Relaxed structures from a DFT study of gaseous MoMeF; name: fluoro(methyl)molybdenum

They can include metastable forms and fragments. An ion may have rearranged or come apart. Learned potentials proposed many of the starting structures.

The neutral form of MoMeF (1 C, 1 F, 3 H and 1 Mo atoms, quintet), relaxed in ωB97X-D3(BJ):
6
pbc="F F F"
Mo -0.384 0.623 -1.232
C -0.13 -0.216 0.672
H 0.056 -1.294 0.678
H 0.616 0.281 1.298
H -1.123 -0.045 1.131
F 0.965 0.651 -2.547

The cation of MoMeF (1 C, 1 F, 3 H and 1 Mo atoms, charge +1, quartet), relaxed in ωB97X-D3(BJ):
6
pbc="F F F"
Mo -0.463 0.661 -1.157
C -0.113 -0.218 0.644
H 0.073 -1.293 0.543
H 0.706 0.273 1.181
H -1.056 -0.062 1.198
F 0.852 0.64 -2.409

The anion of MoMeF (1 C, 1 F, 3 H and 1 Mo atoms, charge -1, sextet), relaxed in ωB97X-D3(BJ):
6
pbc="F F F"
Mo 0.351 0.367 -1.284
C -0.228 -0.237 0.824
H -0.199 -1.329 0.982
H 0.438 0.196 1.591
H -1.249 0.08 1.098
F 0.886 0.924 -3.211
